Relaxed point defects in Th2Se5 (Pbcn)

Each is one defect in a periodic cell, named by the atoms that it adds and removes. Nearby atoms may have rearranged, and its site needn't be the most stable one. Unless it was free, the lattice is the bulk crystal's, which may come from another functional.

Mo in place of one Th atom (MoSe40Th15, charge -2, atomic moments summing to 3.4 μB), loosely relaxed in r2SCAN:
56
Lattice="-8.0277 0 -8.0397 -8.0277 0 8.0397 -8.0277 10.7237 0" pbc="T T T"
Se -9.32 1.112 -6.988
Se -12.06 2.763 -6.017
Se -7.084 1.1 -5.165
Se -8.966 4.248 -5.093
Se -12.98 6.476 -5.071
Th -14.015 9.173 -4.094
Th -10.035 1.614 -4.001
Th -9.97 6.959 -4.024
Th -13.996 3.762 -3.949
Se -12.892 1.111 -2.981
Se -4.94 1.111 -3.009
Se -15.032 6.506 -3.002
Se -16.988 9.582 -3.022
Se -11.087 4.308 -2.929
Se -7.994 2.682 -2.04
Se -20.046 8.039 -2.018
Se -12.012 8.05 -2.036
Se -11.052 1.105 -1.136
Se -8.942 6.469 -1.056
Se -15.061 9.589 -1.067
Se -3.136 1.098 -0.999
Se -13.017 4.22 -1.011
Se -5.017 4.234 -1.031
Se -17.015 6.497 -1.014
Th -6.038 1.574 0.029
Th -10.082 3.746 -0.007
Th -18.08 3.81 -0.022
Th -14.02 6.913 -0.034
Th -6 6.97 0.005
Th -10.018 9.097 -0.027
Th -18.072 9.182 -0.024
Mo -14.964 1.589 0.193
Se -14.982 4.14 0.932
Se -9.003 1.124 0.962
Se -7.049 4.252 1.023
Se -19.078 6.507 1.033
Se -11.055 6.464 1.046
Se -21.041 9.628 0.988
Se -13 9.571 1.033
Se -11.954 2.701 2.042
Se -8.014 8.005 2.004
Se -16.023 8.06 1.995
Se -19.097 9.567 2.913
Se -6.96 1.126 3.013
Se -8.917 4.228 3.022
Se -13.024 6.47 3.003
Se -11.014 9.544 3.006
Th -14.012 3.71 3.939
Th -10.019 1.555 3.959
Th -10.001 6.903 4.034
Th -14.004 9.188 4.02
Se -15.017 6.496 5.024
Se -11.028 4.227 5.081
Se -16.959 9.628 5.105
Se -8.032 2.635 6.061
Se -14.969 9.72 7.144

Mo in place of one Th atom (MoSe40Th15, charge -4), relaxed in r2SCAN:
56
Lattice="-8.0277 0 -8.0397 -8.0277 0 8.0397 -8.0277 10.7237 0" pbc="T T T"
Se -8.997 1.127 -6.889
Se -12.021 2.789 -6.035
Se -7.148 1.118 -5.061
Se -8.969 4.301 -5.045
Se -13.049 6.447 -5.031
Th -14.036 9.176 -4.084
Th -10.002 1.652 -4.031
Th -10.054 6.951 -3.962
Th -14.044 3.662 -3.807
Se -12.926 0.958 -3.378
Se -5.07 1.14 -3.009
Se -15.038 6.501 -3.019
Se -17.038 9.578 -2.991
Se -11.128 4.286 -2.867
Se -8.044 2.669 -1.995
Se -12.061 8.065 -1.996
Mo -13.903 1.65 -1.316
Se -11.164 1.095 -1.09
Se -5.033 4.259 -1.042
Se -17.049 6.522 -1.006
Se -9.044 6.509 -0.97
Se -15.114 9.582 -1.039
Se -3.042 1.148 -0.934
Se -13.147 4.018 -0.91
Th -5.983 1.577 -0.011
Th -10.095 3.661 0.032
Th -14.1 6.884 -0.01
Th -6.028 7.003 0.002
Th -18.166 9.192 0.042
Th -10.067 9.214 0.038
Th -17.981 3.804 0.065
Se -7.061 4.247 0.96
Se -15.038 4.276 1.002
Se -11.046 6.461 0.989
Se -21.086 9.566 1.003
Se -13.014 9.55 1.024
Se -9.011 1.094 1.124
Se -19.149 6.487 1.092
Se -16.085 8.036 2.024
Se -8.029 8.059 1.985
Se -12.008 2.692 2.088
Se -6.953 1.077 2.882
Se -8.942 4.215 2.992
Se -12.992 6.467 2.977
Se -11.006 9.52 2.997
Se -19.127 9.559 2.999
Th -14.062 3.77 3.925
Th -10.083 1.564 4.037
Th -10.011 6.886 4.038
Th -14.111 9.081 4.06
Se -11.05 4.244 5.119
Se -15.123 6.464 5.117
Se -16.969 9.62 5.149
Se -8.124 2.677 6.047
Se -12.037 7.988 6.022
Se -14.848 9.918 7.012

Mo in place of one Th atom (MoSe40Th15, charge -3, atomic moments summing to 2.6 μB), loosely relaxed in r2SCAN:
56
Lattice="-8.0277 0 -8.0397 -8.0277 0 8.0397 -8.0277 10.7237 0" pbc="T T T"
Se -9.387 1.019 -6.873
Se -12.058 2.773 -6.013
Se -7.075 1.117 -5.186
Se -8.913 4.258 -5.109
Se -12.962 6.477 -5.093
Th -14.014 9.183 -4.107
Th -10.023 1.624 -3.989
Th -13.986 3.778 -3.96
Th -9.968 6.95 -4.032
Se -12.891 1.126 -2.981
Se -4.984 1.102 -3.039
Se -15.043 6.514 -2.997
Se -17 9.574 -3.007
Se -11.065 4.31 -2.94
Se -7.994 2.682 -2.037
Se -20.063 8.04 -2.007
Se -12.015 8.047 -2.046
Se -11.052 1.113 -1.12
Se -8.939 6.475 -1.055
Se -15.063 9.587 -1.07
Se -3.109 1.096 -1.044
Se -13 4.246 -1.002
Se -5.021 4.248 -1.047
Se -17.029 6.488 -0.995
Th -6 1.579 0.005
Th -17.946 3.689 0.016
Th -10.075 3.759 -0.007
Th -14.025 6.912 -0.04
Th -6.003 6.977 0.008
Th -10.014 9.116 -0.044
Th -18.081 9.176 -0.011
Mo -15.218 1.644 0.205
Se -14.935 4.104 0.901
Se -8.996 1.127 0.959
Se -7.04 4.252 0.995
Se -19.05 6.471 1.018
Se -21.038 9.617 0.997
Se -12.994 9.572 1.031
Se -11.053 6.479 1.052
Se -11.944 2.704 2.037
Se -8.019 8 2.009
Se -16.018 8.069 1.997
Se -19.086 9.557 2.918
Se -6.956 1.134 2.995
Se -8.922 4.226 3.023
Se -13.034 6.469 3
Se -11.034 9.522 3.045
Th -14.001 3.691 3.944
Th -10.043 1.561 3.973
Th -10.002 6.888 4.042
Th -13.998 9.205 4.018
Se -15.019 6.508 5.021
Se -11.044 4.232 5.101
Se -16.947 9.629 5.105
Se -8.017 2.648 5.999
Se -14.982 9.793 7.184

Mo in place of one Th atom (MoSe40Th15, charge -1, atomic moments summing to 2.7 μB), relaxed in r2SCAN:
56
Lattice="-8.0277 0 -8.0397 -8.0277 0 8.0397 -8.0277 10.7237 0" pbc="T T T"
Se -9.006 1.089 -6.9
Se -7.179 1.09 -5.069
Se -8.981 4.279 -5.11
Se -13.061 6.492 -5.037
Th -10.033 1.598 -4.066
Th -14.088 3.728 -3.982
Th -10.092 6.946 -4.013
Th -14.085 9.189 -4.011
Se -5.067 1.133 -3.023
Se -11.101 4.231 -2.953
Se -15.053 6.474 -3.001
Se -17.073 9.564 -2.978
Se -13.02 1.097 -2.918
Se -8.02 2.716 -2.018
Se -12.065 8.035 -1.994
Se -4.966 4.245 -1.077
Se -10.786 1.114 -0.991
Se -3.017 1.109 -0.952
Se -13.052 4.111 -0.989
Se -17.042 6.447 -1.032
Se -9.004 6.49 -1.032
Se -15.096 9.567 -1.03
Mo -13.103 1.607 -0.188
Th -5.958 1.572 -0.066
Th -17.974 3.733 0.007
Th -9.936 3.835 0.048
Th -14.079 6.902 0.026
Th -6.055 6.967 -0.03
Th -18.09 9.061 0.048
Th -10.04 9.158 0.029
Se -21.142 9.76 0.852
Se -15.025 4.172 0.964
Se -6.997 4.231 1
Se -11.087 6.483 1.038
Se -13.043 9.578 1.043
Se -8.903 1.092 1.094
Se -19.161 6.458 1.065
Se -12.019 2.637 1.961
Se -4.042 2.678 2.026
Se -16.079 8.027 2.028
Se -8.035 8.04 2.014
Se -19.156 9.606 2.948
Se -7.121 1.088 2.973
Se -9.05 4.207 2.982
Se -13.064 6.47 2.999
Se -11.105 9.568 3.016
Th -14.108 3.74 3.931
Th -10.053 6.906 4.019
Th -10.043 1.536 4.104
Th -14.073 9.135 4.072
Se -11.146 4.22 5.019
Se -15.099 6.461 5.052
Se -17.011 9.555 5.122
Se -8.082 2.677 6
Se -12.048 7.995 6.031
Se -15.087 9.623 7.006

Mo in place of one Th atom (MoSe40Th15, charge +1, atomic moments summing to 1 μB), loosely relaxed in r2SCAN:
56
Lattice="-8.0277 0 -8.0397 -8.0277 0 8.0397 -8.0277 10.7237 0" pbc="T T T"
Se -8.964 1.046 -6.87
Se -7.17 1.045 -5.078
Se -9.014 4.231 -5.029
Se -13.024 6.47 -5.048
Th -14.122 3.799 -4.2
Th -9.992 1.498 -4.049
Th -10.044 7.079 -4.004
Th -14.112 9.114 -4.032
Se -10.859 4.282 -3.186
Se -5.029 1.089 -3.092
Se -13.049 1.273 -2.926
Se -15.127 6.426 -2.935
Se -17.135 9.562 -2.905
Se -8.005 2.618 -1.997
Se -12.068 8.047 -1.982
Se -15.783 2.655 -1.836
Se -12.739 4.535 -1.334
Se -4.864 4.19 -1.155
Se -2.927 1.083 -0.978
Se -11.106 1.272 -0.981
Se -9.007 6.471 -1.013
Se -15.129 9.58 -1.038
Se -17.101 6.436 -0.937
Mo -13.49 2.417 -0.544
Th -5.882 1.511 -0.128
Th -6.043 6.909 0.015
Th -18.194 9.103 0.047
Th -17.972 3.694 0.081
Th -9.841 3.81 0.084
Th -14.112 6.976 0.059
Th -10.033 9.11 0.073
Se -14.993 4.128 0.946
Se -21.186 9.62 0.911
Se -6.973 4.154 0.96
Se -9.028 1.074 1.117
Se -19.111 6.429 1.079
Se -11.131 6.423 1.094
Se -13.017 9.583 1.077
Se -12.206 2.671 1.74
Se -4.019 2.607 2.001
Se -16.086 8.084 2.047
Se -8.087 7.958 2.071
Se -19.237 9.579 2.915
Se -7.134 1.061 2.999
Se -9.084 4.094 3.072
Se -13.098 6.435 3.063
Se -11.136 9.553 3.102
Th -14.115 3.697 3.944
Th -10.051 1.356 4.06
Th -10.075 6.874 4.07
Th -14.091 9.109 4.144
Se -11.044 4.102 5.037
Se -15.106 6.432 5.069
Se -16.95 9.581 5.205
Se -12.067 7.966 6.058
Se -14.961 9.62 7.148

Mo in place of one Th atom (MoSe40Th15, charge +3, atomic moments summing to 0.7 μB), loosely relaxed in r2SCAN:
56
Lattice="-8.0277 0 -8.0397 -8.0277 0 8.0397 -8.0277 10.7237 0" pbc="T T T"
Se -9.04 1.189 -7.014
Se -12.051 2.687 -6.02
Se -8.957 4.26 -5.106
Se -7.041 1.195 -5.021
Se -13.011 6.476 -5.05
Th -10.048 1.614 -3.995
Th -10.051 7.03 -4.022
Th -14.043 9.128 -4.024
Th -14.029 3.722 -3.947
Se -16.975 9.582 -3.057
Se -12.867 1.059 -3.037
Se -14.997 6.433 -3.008
Se -4.956 1.104 -2.925
Se -11.17 4.279 -2.885
Se -8.026 2.7 -2.006
Se -20.107 8.075 -1.979
Se -12.029 8.073 -2.018
Se -15.991 2.559 -1.819
Se -10.974 1.051 -1.169
Se -3.08 1.098 -1.051
Se -17.002 6.444 -1.062
Se -4.996 4.236 -1.014
Se -8.993 6.472 -1.038
Se -15.063 9.572 -1.046
Se -13.161 3.826 -0.884
Th -17.985 9.095 -0.062
Th -6.05 1.602 0.03
Th -10.107 3.738 -0.016
Th -18.142 3.837 -0.031
Th -14.03 6.922 -0.023
Th -6.047 6.886 0.007
Th -10.035 9.119 -0.006
Mo -14.522 1.6 0.462
Se -21.253 10.028 0.937
Se -8.99 1.092 1.035
Se -11.054 6.44 0.966
Se -19.157 6.53 1.041
Se -13.009 9.583 1.019
Se -15.135 4.117 1.09
Se -7.133 4.233 1.117
Se -12.233 2.556 1.94
Se -16.039 7.992 1.992
Se -7.989 8.03 1.977
Se -19.183 9.62 2.851
Se -11.005 9.585 2.932
Se -7.088 1.089 2.958
Se -9.07 4.135 3.036
Se -12.999 6.451 2.973
Th -14.003 9.113 3.946
Th -10.033 6.926 4.011
Th -10.07 1.421 4.061
Th -13.994 3.828 4.111
Se -11.019 4.173 5.002
Se -15.078 6.524 5.101
Se -16.904 9.624 5.128
Se -15.021 9.998 7.194

Nb in place of one Th atom (NbSe40Th15, charge +1), relaxed in r2SCAN:
56
Lattice="-8.0277 0 -8.0397 -8.0277 0 8.0397 -8.0277 10.7237 0" pbc="T T T"
Se -9.041 1.09 -6.92
Se -12.056 2.693 -6.013
Se -16.063 8.062 -6.029
Se -8.953 4.283 -5.109
Se -13.03 6.528 -5.069
Se -7.144 1.085 -5.048
Th -9.985 1.611 -4.073
Th -14.09 3.811 -4.087
Th -10.048 6.995 -4.008
Th -14.11 9.172 -3.979
Se -5.04 1.126 -3.011
Se -13.042 1.178 -2.974
Se -11.102 4.256 -2.953
Se -15.094 6.476 -2.973
Se -17.084 9.602 -2.944
Se -8.04 2.699 -2.001
Se -12.064 8.029 -1.993
Se -15.916 2.579 -1.943
Se -12.959 4.147 -1.102
Se -4.924 4.249 -1.099
Se -3.028 1.119 -0.977
Se -11.054 1.169 -0.988
Se -17.048 6.444 -0.969
Se -8.985 6.532 -1.018
Se -15.097 9.579 -1.02
Nb -13.666 1.616 -0.354
Th -5.964 1.597 -0.06
Th -17.989 3.726 0.037
Th -9.957 3.821 0.042
Th -14.073 6.922 0.01
Th -6.024 6.961 -0.005
Th -18.085 9.125 0.019
Th -10.093 9.165 0.053
Se -14.922 3.924 0.868
Se -21.105 9.843 0.911
Se -7.022 4.252 1.003
Se -13.043 9.582 1.04
Se -8.983 1.112 1.067
Se -19.118 6.491 1.055
Se -11.09 6.475 1.052
Se -12.111 2.584 1.859
Se -16.071 8.048 2.024
Se -19.181 9.614 2.936
Se -7.094 1.104 2.955
Se -9.057 4.183 3.034
Se -13.08 6.447 3.006
Se -11.115 9.595 3.041
Th -14.093 3.724 3.939
Th -10.038 1.474 4.038
Th -10.054 6.929 4.032
Th -14.07 9.137 4.036
Se -11.052 4.182 5.028
Se -15.088 6.492 5.073
Se -16.977 9.623 5.143
Se -12.054 8.02 6.044
Se -14.947 9.852 7.078

Nb in place of one Th atom (NbSe40Th15, charge -1, atomic moments summing to 1.7 μB), relaxed in r2SCAN:
56
Lattice="-8.0277 0 -8.0397 -8.0277 0 8.0397 -8.0277 10.7237 0" pbc="T T T"
Se -9.006 1.155 -7.024
Se -12.983 6.452 -5.076
Se -7.025 1.155 -5.046
Se -9.082 4.281 -4.984
Th -14.016 9.127 -4.11
Th -10.039 1.549 -4.008
Th -10.027 7.033 -4.04
Th -13.993 3.723 -3.929
Se -16.977 9.568 -3.062
Se -12.891 1.078 -2.993
Se -4.946 1.102 -2.98
Se -11.051 4.25 -3.009
Se -15.025 6.475 -3.023
Se -8.008 2.682 -2.018
Se -12.019 8.067 -2.041
Se -15.999 2.652 -1.899
Se -11.054 1.077 -1.164
Se -3.041 1.097 -1.063
Se -8.993 6.448 -1.059
Se -17.023 6.481 -1.071
Se -15.068 9.586 -1.076
Se -5 4.206 -1.023
Se -13.106 4.13 -0.946
Th -10.115 3.719 -0.049
Th -18.099 3.795 -0.037
Th -14.028 6.94 -0.039
Th -6.014 6.932 -0.028
Th -9.963 9.127 -0.039
Th -18.081 9.162 -0.046
Th -6.073 1.573 0.055
Nb -14.488 2.039 0.445
Se -21.138 9.642 0.895
Se -9.041 1.121 0.974
Se -19.085 6.495 1.009
Se -11.031 6.472 0.975
Se -12.99 9.59 1.006
Se -7.108 4.234 1.085
Se -15.237 4.391 1.194
Se -12.141 2.655 1.955
Se -4.01 2.681 1.995
Se -8.011 7.99 1.986
Se -16.036 8.059 1.987
Se -19.155 9.595 2.871
Se -10.998 9.565 2.931
Se -6.983 1.115 3.037
Se -9.014 4.165 2.996
Se -12.968 6.477 2.965
Th -10.005 1.469 4.009
Th -10.015 6.91 3.992
Th -14.008 9.152 4.025
Th -13.985 3.795 4.066
Se -11.011 4.181 4.998
Se -15.057 6.486 5.041
Se -16.927 9.592 5.107
Se -12.004 8.012 5.985
Se -14.966 9.633 7.082

Nb in place of one Th atom (NbSe40Th15, charge -3, atomic moments summing to 1.7 μB), loosely relaxed in r2SCAN:
56
Lattice="-8.0277 0 -8.0397 -8.0277 0 8.0397 -8.0277 10.7237 0" pbc="T T T"
Se -9.02 1.108 -7.003
Se -12.049 2.696 -6.023
Se -12.988 6.452 -5.091
Se -7.046 1.113 -5.036
Se -9.092 4.083 -4.991
Th -9.991 6.899 -4.065
Th -13.986 9.136 -4.121
Th -10.08 1.619 -3.969
Th -13.939 3.717 -3.852
Se -16.967 9.574 -3.054
Se -12.901 1.039 -2.991
Se -4.966 1.125 -2.986
Se -14.992 6.477 -3.035
Se -11.165 4.448 -2.884
Se -11.984 8.103 -2.072
Se -8.028 2.701 -2.01
Se -16.018 2.648 -1.892
Se -11.053 1.034 -1.147
Se -17.011 6.498 -1.099
Se -8.977 6.455 -1.055
Se -15.049 9.592 -1.079
Se -3.033 1.126 -1.041
Se -4.978 4.22 -1.041
Se -13.128 3.859 -0.938
Th -10.205 3.725 -0.116
Th -13.971 6.887 -0.097
Th -9.957 9.141 -0.061
Th -6.071 1.62 0.049
Th -6.019 6.908 -0.021
Th -18.05 9.151 -0.043
Th -17.979 3.817 0.078
Nb -14.541 2.1 0.491
Se -21.117 9.615 0.908
Se -9.05 1.13 0.97
Se -19.069 6.497 1.014
Se -11.034 6.478 0.954
Se -12.991 9.594 0.984
Se -7.108 4.243 1.087
Se -15.126 4.56 1.131
Se -12.143 2.642 1.966
Se -8.013 7.992 1.988
Se -16.013 8.074 1.964
Se -19.123 9.572 2.884
Se -10.999 9.568 2.93
Se -7.001 1.125 3.033
Se -9.046 4.175 3.028
Se -12.94 6.507 2.965
Th -14.109 3.811 3.939
Th -10.037 1.504 4.028
Th -10.02 6.914 4.003
Th -14.009 9.161 3.998
Se -11.036 4.198 5.018
Se -15.051 6.498 5.017
Se -16.935 9.578 5.079
Se -12.006 8.018 5.991
Se -14.971 9.612 7.062

Nb in place of one Th atom (NbSe40Th15, charge -2, atomic moments summing to 2.5 μB), loosely relaxed in r2SCAN:
56
Lattice="-8.0277 0 -8.0397 -8.0277 0 8.0397 -8.0277 10.7237 0" pbc="T T T"
Se -9.024 1.136 -7.02
Se -12.041 2.697 -6.039
Se -12.992 6.457 -5.076
Se -7.027 1.154 -5.025
Se -9.065 4.244 -4.998
Th -14.012 9.144 -4.105
Th -10.04 1.592 -4.009
Th -10.019 6.973 -4.041
Th -13.999 3.717 -3.927
Se -16.981 9.578 -3.057
Se -12.892 1.076 -2.999
Se -4.96 1.108 -2.964
Se -11.113 4.286 -2.951
Se -15.02 6.476 -3.03
Se -8.015 2.695 -2.013
Se -12.01 8.073 -2.045
Se -16.018 2.644 -1.93
Se -11.049 1.067 -1.16
Se -17.024 6.489 -1.08
Se -8.99 6.451 -1.054
Se -15.068 9.589 -1.072
Se -3.045 1.109 -1.033
Se -13.098 4.088 -0.952
Se -4.983 4.22 -1.037
Th -10.128 3.718 -0.054
Th -14.014 6.918 -0.052
Th -6.053 1.589 0.032
Th -18.045 3.789 -0.008
Th -6.015 6.93 -0.022
Th -9.965 9.148 -0.039
Th -18.077 9.159 -0.041
Nb -14.509 1.973 0.476
Se -21.131 9.64 0.905
Se -9.035 1.116 0.967
Se -19.088 6.496 1.01
Se -11.031 6.475 0.975
Se -12.996 9.592 1.005
Se -7.096 4.237 1.076
Se -15.157 4.408 1.115
Se -12.121 2.641 1.965
Se -8.013 7.997 1.989
Se -16.035 8.057 1.985
Se -19.146 9.58 2.884
Se -11.003 9.573 2.938
Se -6.988 1.109 3.024
Se -9.027 4.178 3.004
Se -12.964 6.487 2.969
Th -10.019 1.483 4.019
Th -14.027 3.781 4.015
Th -10.017 6.92 3.996
Th -14.009 9.157 4.02
Se -11.029 4.193 5.006
Se -15.053 6.496 5.039
Se -16.936 9.582 5.1
Se -12.007 8.019 5.99
Se -14.969 9.629 7.073

Nb in place of one Th atom (NbSe40Th15, atomic moments summing to 0.9 μB), relaxed in r2SCAN:
56
Lattice="-8.0277 0 -8.0397 -8.0277 0 8.0397 -8.0277 10.7237 0" pbc="T T T"
Se -9.02 1.089 -6.881
Se -12.048 2.701 -6.025
Se -8.975 4.279 -5.084
Se -13.025 6.524 -5.074
Se -7.175 1.087 -5.037
Th -14.063 3.804 -4.065
Th -10.003 1.597 -4.049
Th -10.051 7.002 -4.007
Th -14.102 9.177 -4
Se -13.012 1.139 -3.026
Se -5.051 1.13 -3.025
Se -11.068 4.272 -2.99
Se -15.087 6.479 -2.985
Se -17.07 9.578 -2.951
Se -8.029 2.71 -2.004
Se -12.057 8.042 -1.999
Se -15.9 2.579 -1.94
Se -12.982 4.18 -1.072
Se -4.92 4.253 -1.101
Se -11.007 1.135 -1.022
Se -3.003 1.124 -0.969
Se -17.06 6.455 -0.992
Se -8.986 6.526 -1.02
Se -15.089 9.58 -1.022
Nb -13.599 1.637 -0.432
Th -5.95 1.603 -0.07
Th -17.963 3.727 0.046
Th -9.981 3.812 0.021
Th -14.078 6.901 0.02
Th -6.023 6.972 -0.01
Th -18.09 9.125 0.016
Th -10.066 9.175 0.048
Se -14.992 4.101 0.939
Se -21.128 9.803 0.909
Se -7.015 4.25 0.997
Se -19.118 6.485 1.049
Se -11.077 6.479 1.045
Se -13.041 9.586 1.031
Se -8.967 1.115 1.063
Se -12.116 2.579 1.847
Se -16.071 8.049 2.024
Se -8.037 8.047 2.013
Se -7.086 1.106 2.945
Se -19.174 9.613 2.922
Se -9.046 4.175 3.023
Se -13.057 6.456 3.012
Se -11.104 9.573 3.025
Th -14.093 3.729 3.922
Th -10.04 1.478 4.036
Th -10.045 6.918 4.028
Th -14.066 9.13 4.036
Se -11.049 4.18 5.027
Se -15.085 6.486 5.072
Se -16.966 9.622 5.135
Se -12.049 8.019 6.035
Se -14.961 9.802 7.084

V in place of one Th atom (Se40Th15V, charge +1, atomic moments summing to 1.7 μB), loosely relaxed in r2SCAN:
56
Lattice="-8.0277 0 -8.0397 -8.0277 0 8.0397 -8.0277 10.7237 0" pbc="T T T"
Se -9.005 1.052 -6.859
Se -7.198 1.053 -5.057
Se -13.02 6.467 -5.056
Se -9.02 4.241 -5.032
Th -14.104 3.802 -4.145
Th -10.035 1.527 -4.013
Th -10.039 7.06 -4.017
Th -14.103 9.082 -4.032
Se -10.921 4.293 -3.132
Se -4.977 1.09 -3.045
Se -13.037 1.241 -2.905
Se -15.137 6.445 -2.945
Se -17.116 9.573 -2.915
Se -8.002 2.639 -2.019
Se -12.064 8.053 -1.995
Se -15.84 2.656 -1.876
Se -12.791 4.467 -1.288
Se -4.888 4.195 -1.14
Se -2.993 1.084 -1.036
Se -11.134 1.234 -1
Se -17.099 6.47 -0.951
Se -8.998 6.472 -1.031
Se -15.118 9.593 -1.039
V -13.514 2.344 -0.516
Th -5.957 1.55 -0.063
Th -17.958 3.742 0.048
Th -9.911 3.814 0.049
Th -6.039 6.919 0.007
Th -14.106 6.956 0.044
Th -18.185 9.131 0.038
Th -10.037 9.079 0.053
Se -14.99 4.124 0.925
Se -21.191 9.637 0.941
Se -7.008 4.19 0.981
Se -9.038 1.099 1.058
Se -19.106 6.448 1.065
Se -11.132 6.442 1.094
Se -13.015 9.594 1.057
Se -12.187 2.67 1.78
Se -4.007 2.636 1.986
Se -16.081 8.1 2.041
Se -8.085 7.968 2.062
Se -19.222 9.601 2.923
Se -7.084 1.085 2.993
Se -9.063 4.148 3.036
Se -13.094 6.47 3.051
Se -11.131 9.567 3.078
Th -14.096 3.743 3.924
Th -9.98 1.435 3.998
Th -10.073 6.9 4.064
Th -14.081 9.143 4.129
Se -11.033 4.125 5.013
Se -15.094 6.452 5.053
Se -16.958 9.606 5.188
Se -12.069 7.999 6.056
Se -14.993 9.637 7.155

V in place of one Th atom (Se40Th15V, charge -1, atomic moments summing to 1.9 μB), loosely relaxed in r2SCAN:
56
Lattice="-8.0277 0 -8.0397 -8.0277 0 8.0397 -8.0277 10.7237 0" pbc="T T T"
Se -8.95 1.181 -7.028
Se -7.018 1.176 -5.095
Se -12.988 6.445 -5.067
Se -9.075 4.287 -4.99
Th -14.009 9.134 -4.123
Th -10.039 1.557 -4.009
Th -10.031 7.029 -4.034
Th -13.995 3.709 -3.923
Se -16.962 9.581 -3.07
Se -12.893 1.07 -2.987
Se -4.961 1.103 -3.003
Se -11.063 4.25 -2.997
Se -15.012 6.472 -3.033
Se -8.01 2.673 -2.019
Se -12.017 8.076 -2.04
Se -15.984 2.649 -1.884
Se -11.062 1.065 -1.161
Se -3.025 1.099 -1.053
Se -9.002 6.444 -1.053
Se -17.011 6.479 -1.078
Se -15.064 9.587 -1.073
Se -4.999 4.202 -1.022
Se -13.137 4.092 -0.917
Th -10.129 3.708 -0.052
Th -18.11 3.798 -0.045
Th -14.025 6.937 -0.038
Th -6.014 6.925 -0.025
Th -9.945 9.14 -0.043
Th -18.082 9.151 -0.045
Th -6.076 1.57 0.056
V -14.513 2.118 0.486
Se -21.134 9.635 0.891
Se -9.052 1.112 0.973
Se -19.092 6.491 1.016
Se -11.022 6.473 0.962
Se -12.991 9.592 1.005
Se -7.118 4.228 1.096
Se -15.245 4.375 1.197
Se -12.17 2.655 1.932
Se -4.009 2.672 1.995
Se -8.007 7.991 1.984
Se -16.036 8.056 1.988
Se -19.152 9.59 2.869
Se -10.988 9.575 2.919
Se -6.99 1.105 3.041
Se -9.024 4.162 3.001
Se -12.963 6.481 2.954
Th -10.013 1.463 4.021
Th -10.008 6.92 3.99
Th -14.006 9.147 4.028
Th -13.989 3.804 4.074
Se -11.01 4.181 4.992
Se -15.064 6.492 5.049
Se -16.919 9.588 5.109
Se -11.998 8.009 5.981
Se -14.957 9.634 7.085

V in place of one Th atom (Se40Th15V, charge -3, atomic moments summing to 3.4 μB), relaxed in r2SCAN:
56
Lattice="-8.0277 0 -8.0397 -8.0277 0 8.0397 -8.0277 10.7237 0" pbc="T T T"
Se -8.896 1.096 -7.001
Se -8.939 4.261 -5.122
Se -13.002 6.48 -5.11
Se -7.145 1.113 -4.794
Th -10.041 1.629 -4.052
Th -10.041 6.95 -4.074
Th -14.019 9.154 -4.055
Th -14.04 3.741 -3.971
Se -12.918 1.1 -3.023
Se -4.962 1.118 -2.956
Se -11.127 4.3 -2.962
Se -15.082 6.481 -3.016
Se -17.057 9.561 -3.027
Se -8.034 2.746 -2.004
Se -12.027 8.058 -2.042
Se -11.067 1.107 -1.18
Se -9.003 6.472 -1.05
Se -15.088 9.583 -1.071
Se -3.003 1.113 -1.015
Se -13.072 4.209 -1.006
Se -4.989 4.246 -1.03
Se -17.045 6.494 -1.016
Th -6.009 1.573 -0.023
Th -17.951 3.693 -0.022
Th -10.108 3.736 -0.035
Th -14.031 6.915 -0.033
Th -6.05 6.964 -0.029
Th -18.097 9.199 -0.037
Th -9.978 9.2 -0.026
Se -9.013 1.119 0.947
Se -14.969 4.148 0.92
Se -21.195 9.725 0.908
V -14.254 1.583 0.967
Se -7.042 4.239 1.016
Se -19.079 6.498 0.99
Se -11.049 6.495 0.984
Se -12.998 9.592 1.007
Se -12.05 2.625 2.019
Se -3.988 2.697 1.973
Se -8.027 8.021 1.998
Se -16.049 8.07 1.982
Se -9.03 4.222 2.921
Se -19.151 9.614 2.903
Se -6.975 1.112 2.986
Se -13.029 6.498 2.964
Se -11.035 9.583 2.96
Th -10.016 1.552 4.038
Th -14.01 3.751 4.019
Th -10.041 6.904 3.988
Th -14.039 9.169 4.03
Se -11.083 4.239 5.028
Se -15.083 6.479 5.036
Se -16.969 9.57 5.067
Se -8.056 2.688 5.941
Se -12.041 8.03 6.006
Se -15.039 9.62 7.006

V in place of one Th atom (Se40Th15V, charge -2, atomic moments summing to 2.6 μB), loosely relaxed in r2SCAN:
56
Lattice="-8.0277 0 -8.0397 -8.0277 0 8.0397 -8.0277 10.7237 0" pbc="T T T"
Se -8.934 1.097 -6.978
Se -12.021 2.701 -6.061
Se -8.934 4.249 -5.121
Se -12.993 6.459 -5.112
Se -7.031 1.105 -4.822
Th -10.036 6.95 -4.077
Th -14.021 9.088 -4.058
Th -10.052 1.613 -4.036
Th -14.041 3.74 -3.955
Se -12.914 1.104 -3.003
Se -11.123 4.29 -2.967
Se -15.089 6.468 -3.001
Se -17.034 9.564 -3.035
Se -4.989 1.109 -2.932
Se -8.036 2.744 -2.013
Se -12.026 8.047 -2.041
Se -11.077 1.109 -1.159
Se -3.051 1.107 -1.086
Se -9.003 6.472 -1.057
Se -15.079 9.579 -1.061
Se -13.081 4.202 -0.997
Se -5.002 4.235 -1.013
Se -17.05 6.468 -1.015
Th -6.056 1.586 0.023
Th -17.977 3.711 -0.03
Th -10.114 3.757 -0.045
Th -14.035 6.915 -0.025
Th -6.039 6.975 -0.035
Th -18.088 9.186 -0.039
Th -9.98 9.175 -0.028
Se -9.029 1.129 0.938
V -14.17 1.62 0.93
Se -14.976 4.141 0.936
Se -21.18 9.723 0.91
Se -7.062 4.259 1.023
Se -19.075 6.486 0.987
Se -11.057 6.508 0.986
Se -13.004 9.595 0.997
Se -12.049 2.651 2.026
Se -8.026 8.007 1.994
Se -16.05 8.059 1.982
Se -9.02 4.236 2.908
Se -19.147 9.611 2.908
Se -11.044 9.571 2.946
Se -6.981 1.12 2.989
Se -13.033 6.498 2.966
Th -9.973 1.566 3.998
Th -14.001 3.819 4.044
Th -10.047 6.915 3.992
Th -14.039 9.175 4.029
Se -11.073 4.238 5.019
Se -15.089 6.498 5.041
Se -16.974 9.569 5.058
Se -8.062 2.688 5.954
Se -12.038 8.034 6.006
Se -15.051 9.617 6.997
